Relaxed point defects in I3Sr4N2Na (R-3m)

Each is one defect in a periodic cell, named by the atoms that it adds and removes. Nearby atoms may have rearranged, and its site needn't be the most stable one. Unless it was free, the lattice is the bulk crystal's, which may come from another functional.

Te in place of one I atom (I20N14Na7Sr28Te, charge +1, atomic moments summing to 0.8 μB), loosely relaxed in r2SCAN+rVV10:
70
Lattice="-8.095 -7.0105 0 2.0237 -10.5157 0 0 -2.3368 19.3138" pbc="T T T"
I -4.054 -7.041 0.028
I -2.094 -3.531 0.045
I -2.07 -10.549 0.062
Te 1.95 -10.543 0.093
Sr -6.13 -12.632 2.335
Sr 0.02 -9.159 2.328
Sr 0.15 -2.399 2.336
Sr -2.284 -13.024 2.386
Sr -6.147 -5.984 2.43
Sr -2.053 -5.846 2.443
Sr -4.024 -9.373 2.463
N -6.139 -14.711 3.46
N -4.006 -11.675 3.793
N -6.083 -8.306 3.85
N -2.028 -8.22 3.828
N -4.08 -4.701 3.82
N -0.078 -4.638 3.8
N -6.087 -15.838 4.158
Sr -4.097 -14.113 5.078
Sr -6.092 -10.624 5.129
Sr -4.084 -7.064 5.101
Sr -0.054 -7.104 5.101
Sr -2.227 -10.443 5.191
Sr -2.076 -3.811 5.203
Sr -5.835 -17.823 5.405
I -6.1 -12.975 7.585
I -2.044 -12.923 7.559
I -0.008 -9.455 7.596
I -2.04 -5.995 7.646
I -4.017 -16.399 7.685
I -4.129 -9.412 7.655
I -0.053 -2.525 7.728
Na -6.11 -15.266 9.694
Na -4.068 -11.773 9.659
Na -0.047 -11.737 9.695
Na -2.046 -8.294 9.709
Na -6.118 -8.218 9.716
Na -0.004 -4.81 9.724
Na -4.04 -4.718 9.708
I -4.08 -14.078 11.645
I -6.092 -10.578 11.642
I -6.114 -17.576 11.664
I -2.066 -10.589 11.665
I -4.073 -7.068 11.659
I -0.036 -7.089 11.676
I -2.038 -3.557 11.652
Sr -4.099 -16.402 14.203
Sr -6.095 -12.872 14.205
Sr -2.044 -12.903 14.204
Sr -4.086 -9.394 14.202
Sr -0.03 -9.391 14.212
Sr -2.069 -5.864 14.201
Sr -0.036 -2.378 14.183
N -6.114 -15.209 15.499
N -2.067 -15.239 15.502
N -4.064 -11.723 15.499
N -0.039 -11.723 15.492
N -6.111 -8.213 15.486
N -2.065 -8.211 15.504
N -0.039 -4.697 15.485
Sr -6.123 -17.616 16.831
Sr -4.072 -14.065 16.774
Sr 0.009 -14.027 16.842
Sr -2.07 -10.558 16.784
Sr -6.159 -10.493 16.825
Sr -4.084 -7.04 16.785
Sr -0.04 -7.025 16.765
I -6.051 -12.835 19.222
I -4.119 -16.402 19.294
I -0.054 -9.278 19.279

Te in place of one I atom (I20N14Na7Sr28Te, atomic moments summing to 0.2 μB), relaxed in r2SCAN+rVV10:
70
Lattice="-8.095 -7.0105 0 2.0237 -10.5157 0 0 -2.3368 19.3138" pbc="T T T"
Te 1.959 -10.548 0.035
I -4.064 -7.025 0.029
I -2.091 -3.535 0.038
I -2.061 -10.548 0.054
Sr -6.12 -12.657 2.342
Sr 0.095 -9.14 2.346
Sr -2.298 -13.042 2.417
Sr 0.161 -2.384 2.355
Sr -4.022 -9.355 2.466
Sr -6.28 -5.901 2.47
Sr -2.037 -5.851 2.473
N -6.116 -14.683 3.43
N -3.982 -11.657 3.793
N -2.026 -8.218 3.818
N -4.08 -4.697 3.834
N -0.1 -4.566 3.765
N -6.056 -8.338 3.864
N -6.127 -15.853 4.185
Sr -4.172 -14.132 5.068
Sr -6.097 -10.622 5.102
Sr 0.067 -7.196 5.088
Sr -4.095 -7.058 5.075
Sr -2.216 -10.428 5.17
Sr -2.074 -3.827 5.198
Sr -5.868 -17.791 5.384
I -6.101 -12.959 7.619
I -2.058 -12.925 7.561
I -2.03 -6.01 7.642
I -4.02 -16.41 7.694
I -0.022 -9.465 7.657
I -4.127 -9.413 7.662
I -0.051 -2.524 7.739
Na -6.102 -15.267 9.672
Na -4.068 -11.772 9.655
Na -0.067 -11.765 9.672
Na -2.056 -8.288 9.702
Na -6.121 -8.226 9.706
Na -0.02 -4.824 9.712
Na -4.033 -4.725 9.666
I -4.075 -14.086 11.649
I -6.12 -17.582 11.665
I -6.096 -10.581 11.654
I -2.065 -10.591 11.674
I -4.076 -7.064 11.664
I -0.032 -7.094 11.684
I -2.044 -3.562 11.658
Sr -4.097 -16.404 14.208
Sr -6.093 -12.873 14.211
Sr -2.042 -12.902 14.21
Sr -4.082 -9.394 14.206
Sr -0.028 -9.391 14.22
Sr -2.066 -5.867 14.207
Sr -0.036 -2.378 14.189
N -6.111 -15.204 15.493
N -2.066 -15.241 15.495
N -4.057 -11.721 15.494
N -0.039 -11.723 15.487
N -6.107 -8.216 15.477
N -2.062 -8.213 15.503
N -0.038 -4.7 15.477
Sr -6.12 -17.619 16.842
Sr -4.068 -14.063 16.783
Sr -2.073 -10.557 16.803
Sr -6.155 -10.491 16.838
Sr -4.082 -7.042 16.795
Sr -0.036 -7.023 16.777
Sr 0.01 -14.029 16.854
I -6.051 -12.837 19.21
I -4.105 -16.39 19.258
I -0.055 -9.28 19.262
